Relaxed crystal structures

CuAlO2 (R-3m), relaxed in B3LYP:
{"group": "R-3m", "cell": {"a": 2.882, "c": 17.031}, "sites": [["Cu", "3a", 0, 0, 0], ["Al", "3b", 0, 0, 0.5], ["O", "6c", 0, 0, 0.1102]]}

Cu8Al7ZrO16 (R-3m), relaxed in B3LYP:
{"group": "R-3m", "cell": {"a": 5.923, "c": 34.14}, "sites": [["Cu", "6c", 0, 0, 0.251], ["Cu", "18h", 0.1651, 0.8349, 0.5838], ["Al", "3a", 0, 0, 0], ["Al", "9d", 0.5, 0, 0.5], ["Al", "9e", 0.5, 0, 0], ["Zr", "3b", 0, 0, 0.5], ["O", "6c", 0, 0, 0.1963], ["O", "6c", 0, 0, 0.3057], ["O", "18h", 0.1515, 0.8485, 0.1386], ["O", "18h", 0.1666, 0.8334, 0.6391]]}

Cu8BeAl7O16 (R-3m), relaxed in B3LYP:
{"group": "R-3m", "cell": {"a": 5.732, "c": 33.83}, "sites": [["Cu", "6c", 0, 0, 0.2502], ["Cu", "18h", 0.1662, 0.8338, 0.0824], ["Be", "3a", 0, 0, 0], ["Al", "3b", 0, 0, 0.5], ["Al", "9d", 0.5, 0, 0.5], ["Al", "9e", 0.5, 0, 0], ["O", "6c", 0, 0, 0.1949], ["O", "6c", 0, 0, 0.3045], ["O", "18h", 0.1664, 0.8336, 0.0283], ["O", "18h", 0.1666, 0.8334, 0.5286]]}

Cu8MnAl7O16 (C2/m), relaxed in B3LYP:
{"group": "C2/m", "cell": {"a": 10.142, "b": 5.771, "c": 11.837, "beta": 106.22}, "sites": [["Cu", "4i", 0.2511, 0, 0.7494], ["Cu", "4i", 0.2574, 0, 0.2518], ["Cu", "8j", 0.0008, 0.2486, 0.2503], ["Mn", "2a", 0, 0, 0], ["Al", "2b", 0, 0.5, 0], ["Al", "2c", 0, 0, 0.5], ["Al", "2d", 0, 0.5, 0.5], ["Al", "4e", 0.25, 0.25, 0], ["Al", "4f", 0.25, 0.25, 0.5], ["O", "4i", 0.1945, 0, 0.5841], ["O", "4i", 0.2136, 0, 0.089], ["O", "4i", 0.306, 0, 0.4165], ["O", "4i", 0.307, 0, 0.9141], ["O", "8j", 0.0556, 0.2496, 0.4158], ["O", "8j", 0.0563, 0.2527, 0.9153]]}

Cu8GaAl7O16 (R-3m), relaxed in B3LYP:
{"group": "R-3m", "cell": {"a": 5.799, "c": 34.117}, "sites": [["Cu", "6c", 0, 0, 0.2499], ["Cu", "18h", 0.1653, 0.8347, 0.583], ["Ga", "3a", 0, 0, 0], ["Al", "3b", 0, 0, 0.5], ["Al", "9d", 0.5, 0, 0.5], ["Al", "9e", 0.5, 0, 0], ["O", "6c", 0, 0, 0.1948], ["O", "6c", 0, 0, 0.3049], ["O", "18h", 0.1617, 0.8383, 0.638], ["O", "18h", 0.1666, 0.8334, 0.1387]]}

Cu8Al7TiO16 (R-3m), relaxed in B3LYP:
{"group": "R-3m", "cell": {"a": 5.839, "c": 34.078}, "sites": [["Cu", "6c", 0, 0, 0.2504], ["Cu", "18h", 0.1641, 0.8359, 0.083], ["Al", "3a", 0, 0, 0], ["Al", "9d", 0.5, 0, 0.5], ["Al", "9e", 0.5, 0, 0], ["Ti", "3b", 0, 0, 0.5], ["O", "6c", 0, 0, 0.1955], ["O", "6c", 0, 0, 0.3054], ["O", "18h", 0.1577, 0.8423, 0.138], ["O", "18h", 0.1666, 0.8334, 0.6387]]}

Cu8Al7BO16 (R-3m), relaxed in B3LYP:
{"group": "R-3m", "cell": {"a": 5.683, "c": 33.96}, "sites": [["Cu", "6c", 0, 0, 0.2497], ["Cu", "18h", 0.1625, 0.8375, 0.5826], ["Al", "3a", 0, 0, 0], ["Al", "9d", 0.5, 0, 0.5], ["Al", "9e", 0.5, 0, 0], ["B", "3b", 0, 0, 0.5], ["O", "6c", 0, 0, 0.1943], ["O", "6c", 0, 0, 0.3049], ["O", "18h", 0.1563, 0.8437, 0.5273], ["O", "18h", 0.1666, 0.8334, 0.0286]]}

Cu8Al7VO16 (R-3m), relaxed in B3LYP:
{"group": "R-3m", "cell": {"a": 5.819, "c": 34.069}, "sites": [["Cu", "6c", 0, 0, 0.2502], ["Cu", "18h", 0.1651, 0.8349, 0.0831], ["Al", "3a", 0, 0, 0], ["Al", "9d", 0.5, 0, 0.5], ["Al", "9e", 0.5, 0, 0], ["V", "3b", 0, 0, 0.5], ["O", "6c", 0, 0, 0.1953], ["O", "6c", 0, 0, 0.3053], ["O", "18h", 0.1593, 0.8407, 0.138], ["O", "18h", 0.1666, 0.8334, 0.6387]]}

Cu8Al7RhO16 (R-3m), relaxed in B3LYP:
{"group": "R-3m", "cell": {"a": 5.826, "c": 34.122}, "sites": [["Cu", "6c", 0, 0, 0.2503], ["Cu", "18h", 0.1652, 0.8348, 0.0829], ["Al", "3a", 0, 0, 0], ["Al", "9d", 0.5, 0, 0.5], ["Al", "9e", 0.5, 0, 0], ["Rh", "3b", 0, 0, 0.5], ["O", "6c", 0, 0, 0.1954], ["O", "6c", 0, 0, 0.3054], ["O", "18h", 0.1573, 0.8427, 0.1378], ["O", "18h", 0.1665, 0.8335, 0.6387]]}

Cu8Al7BO16 (R3m), no spin, relaxed in B3LYP:
{"group": "R3m", "cell": {"a": 5.753, "c": 34.364}, "sites": [["Cu", "3a", 0, 0, 0.2497], ["Cu", "3a", 0, 0, 0.7517], ["Cu", "9b", 0.168, 0.832, 0.5851], ["Cu", "9b", 0.8349, 0.1651, 0.4162], ["Al", "3a", 0, 0, 0.0011], ["Al", "9b", 0.5096, 0.4904, 0.495], ["Al", "9b", 0.4998, 0.5002, 0.0007], ["B", "3a", 0, 0, 0.5271], ["O", "3a", 0, 0, 0.1948], ["O", "3a", 0, 0, 0.8106], ["O", "3a", 0, 0, 0.3047], ["O", "3a", 0, 0, 0.6954], ["O", "9b", 0.1422, 0.8578, 0.5303], ["O", "9b", 0.8242, 0.1758, 0.4693], ["O", "9b", 0.1676, 0.8324, 0.0281], ["O", "9b", 0.8339, 0.1661, 0.9725]]}
